Relaxed structures: P-3m1 Ta2C(0001) on Fm-3m BaO(100)

9 cells of Ta2C(0001) on 5 of BaO(100), with [1-100] along [001]; the film is strained by +2.6% and −1.2% in the plane and −0.3% along its normal. The learned potential PET-MAD placed the film on the substrate, for up to three pairs of terminations. DFT then relaxed up to 6 Å on each side of the interface, with the rest of the substrate held and the rest of the film rigid, and the same atoms of each slab alone.

The interface (35 Ba, 27 C, 35 O and 54 Ta atoms), relaxed in r2SCAN+rVV10:
151
Lattice="3.9007 3.9007 0 -11.702 7.8013 0 0 0 46.08" pbc="T T F"
Ba -3.901 3.9 7.03
Ba -0.001 3.899 7.03
Ba 3.9 3.899 7.03
Ba -7.802 7.8 7.03
Ba -3.901 7.8 7.03
O -1.955 1.942 7.168
O -5.856 5.843 7.168
O -1.955 5.843 7.168
O -9.757 9.743 7.168
O -5.856 9.743 7.168
O -3.908 3.905 9.701
O -0.007 3.905 9.701
O 3.893 3.905 9.701
O -7.809 7.806 9.701
O -3.908 7.806 9.701
Ba -1.947 1.954 9.759
Ba 1.953 1.954 9.759
Ba -5.848 5.855 9.759
Ba -1.947 5.855 9.759
Ba -5.848 9.755 9.759
Ba 0 0 12.54
O -1.95 1.95 12.54
O 1.95 1.95 12.54
Ba -3.901 3.901 12.54
Ba 0 3.901 12.54
O -5.851 5.851 12.54
O -1.95 5.851 12.54
Ba -7.801 7.801 12.54
Ba -3.901 7.801 12.54
O -5.851 9.752 12.54
O 0 0 15.298
Ba -1.95 1.95 15.298
Ba 1.95 1.95 15.298
O -3.901 3.901 15.298
O 0 3.901 15.298
Ba -5.851 5.851 15.298
Ba -1.95 5.851 15.298
O -7.801 7.801 15.298
O -3.901 7.801 15.298
Ba -5.851 9.752 15.298
Ba 0 0 18.056
O -1.95 1.95 18.056
O 1.95 1.95 18.056
Ba -3.901 3.901 18.056
Ba 0 3.901 18.056
O -5.851 5.851 18.056
O -1.95 5.851 18.056
Ba -7.801 7.801 18.056
Ba -3.901 7.801 18.056
O -5.851 9.752 18.056
O -3.908 3.907 20.729
Ba -1.958 1.98 20.79
Ba 1.94 1.969 20.8
O 0 3.935 20.812
Ba -5.834 5.852 20.794
Ba -1.947 5.866 20.752
O -3.884 7.809 20.816
Ba -5.839 9.752 20.795
O -7.903 7.896 20.885
O -7.72 11.608 20.875
O -2.008 2.094 23.232
O -5.742 5.786 23.238
Ba -3.869 3.946 23.661
Ba -0.167 0.211 23.775
Ba -0.058 4.009 23.771
Ba -7.609 7.676 23.774
Ba -3.811 7.772 23.773
O -1.923 5.912 24.381
O -9.436 9.481 24.474
O -6.155 10.103 24.48
Ta -1.908 5.929 26.411
Ta -9.37 9.469 26.425
Ta -6.174 10.17 26.428
Ta -2.787 2.852 26.835
Ta -4.99 5.053 26.831
Ta -0.663 0.72 26.881
Ta 0.225 3.755 26.875
Ta -7.119 7.179 26.881
Ta -4.085 8.064 26.875
C -10.576 8.07 27.89
C -7.573 8.966 27.893
C 1.983 3.297 28.015
C -3.226 4.614 27.957
C -0.206 5.501 28.006
C -8.444 5.922 28.015
C -2.34 7.635 28.006
C -1.074 2.448 28.057
C -5.393 6.766 28.056
Ta 0.705 2.014 29.219
Ta -4.537 3.306 29.225
Ta -1.502 4.22 29.211
Ta -3.62 6.34 29.209
Ta -8.886 7.691 29.151
Ta -5.828 8.547 29.22
Ta -7.952 10.658 29.152
Ta 1.55 5.05 29.284
Ta -6.694 5.49 29.284
Ta -0.587 0.751 31.661
Ta -2.754 2.918 31.661
Ta 0.28 3.785 31.661
Ta -4.921 5.085 31.661
Ta -1.887 5.952 31.661
Ta -7.088 7.252 31.661
Ta -4.054 8.119 31.661
Ta -9.255 9.419 31.661
Ta -6.221 10.286 31.661
C -1.022 2.485 32.906
C 2.012 3.352 32.906
C -3.189 4.652 32.906
C -0.155 5.519 32.906
C -8.39 5.952 32.906
C -5.356 6.819 32.906
C -2.322 7.686 32.906
C -10.557 8.12 32.906
C -7.523 8.986 32.906
Ta 0.713 2.052 34.152
Ta -4.488 3.352 34.152
Ta -1.454 4.219 34.152
Ta 1.58 5.086 34.152
Ta -6.655 5.519 34.152
Ta -3.621 6.386 34.152
Ta -8.822 7.686 34.152
Ta -5.788 8.553 34.152
Ta -7.955 10.72 34.152
Ta -0.571 0.763 36.564
Ta -2.738 2.93 36.564
Ta 0.296 3.797 36.564
Ta -4.905 5.097 36.564
Ta -1.871 5.964 36.564
Ta -7.072 7.264 36.564
Ta -4.038 8.131 36.564
Ta -9.239 9.431 36.564
Ta -6.205 10.298 36.564
C -1.003 2.5 37.797
C 2.031 3.367 37.797
C -3.17 4.667 37.797
C -0.136 5.534 37.797
C -8.371 5.967 37.797
C -5.337 6.834 37.797
C -2.303 7.701 37.797
C -10.538 8.134 37.797
C -7.504 9.001 37.797
Ta 0.727 2.063 39.05
Ta -4.473 3.363 39.05
Ta -1.44 4.23 39.05
Ta 1.594 5.097 39.05
Ta -6.64 5.53 39.05
Ta -3.607 6.397 39.05
Ta -8.807 7.697 39.05
Ta -5.774 8.564 39.05
Ta -7.941 10.731 39.05

The strained slab of P-3m1 Ta2C(0001) alone (27 C and 54 Ta atoms), relaxed in r2SCAN+rVV10:
81
Lattice="3.9007 3.9007 0 -11.702 7.8013 0 0 0 25.6" pbc="T T F"
Ta -0.645 0.738 6.652
Ta -2.812 2.905 6.652
Ta 0.222 3.772 6.652
Ta -4.979 5.072 6.652
Ta -1.945 5.939 6.652
Ta -7.146 7.239 6.652
Ta -4.112 8.106 6.652
Ta -9.313 9.406 6.652
Ta -6.28 10.273 6.652
C -1.077 2.474 7.862
C 1.957 3.341 7.862
C -3.244 4.641 7.862
C -0.21 5.508 7.862
C -8.445 5.941 7.862
C -5.411 6.808 7.862
C -2.377 7.675 7.862
C -10.612 8.108 7.862
C -7.578 8.975 7.862
Ta 0.661 2.046 9.104
Ta -4.54 3.346 9.104
Ta -1.506 4.213 9.104
Ta 1.528 5.08 9.104
Ta -6.707 5.513 9.104
Ta -3.673 6.38 9.104
Ta -8.874 7.68 9.104
Ta -5.841 8.547 9.104
Ta -8.008 10.714 9.104
Ta -0.599 0.78 11.554
Ta -2.766 2.947 11.554
Ta 0.267 3.813 11.554
Ta -4.933 5.114 11.554
Ta -1.9 5.981 11.554
Ta -7.101 7.281 11.554
Ta -4.067 8.148 11.554
Ta -9.268 9.448 11.554
Ta -6.234 10.315 11.554
C -1.034 2.514 12.8
C 2 3.38 12.8
C -3.201 4.681 12.8
C -0.167 5.547 12.8
C -8.402 5.981 12.8
C -5.368 6.848 12.8
C -2.334 7.715 12.8
C -10.569 8.148 12.8
C -7.535 9.015 12.8
Ta 0.701 2.08 14.045
Ta -4.5 3.381 14.045
Ta -1.466 4.247 14.045
Ta 1.568 5.114 14.045
Ta -6.667 5.548 14.045
Ta -3.633 6.415 14.045
Ta -8.834 7.715 14.045
Ta -5.8 8.582 14.045
Ta -7.967 10.748 14.045
Ta -0.583 0.791 16.457
Ta -2.75 2.958 16.457
Ta 0.284 3.825 16.457
Ta -4.917 5.125 16.457
Ta -1.883 5.992 16.457
Ta -7.084 7.292 16.457
Ta -4.05 8.159 16.457
Ta -9.251 9.459 16.457
Ta -6.218 10.326 16.457
C -1.015 2.528 17.69
C 2.019 3.395 17.69
C -3.182 4.695 17.69
C -0.148 5.562 17.69
C -8.383 5.995 17.69
C -5.349 6.862 17.69
C -2.315 7.729 17.69
C -10.55 8.162 17.69
C -7.516 9.029 17.69
Ta 0.715 2.091 18.943
Ta -4.486 3.391 18.943
Ta -1.452 4.258 18.943
Ta 1.582 5.125 18.943
Ta -6.653 5.559 18.943
Ta -3.619 6.425 18.943
Ta -8.82 7.726 18.943
Ta -5.786 8.592 18.943
Ta -7.953 10.759 18.943
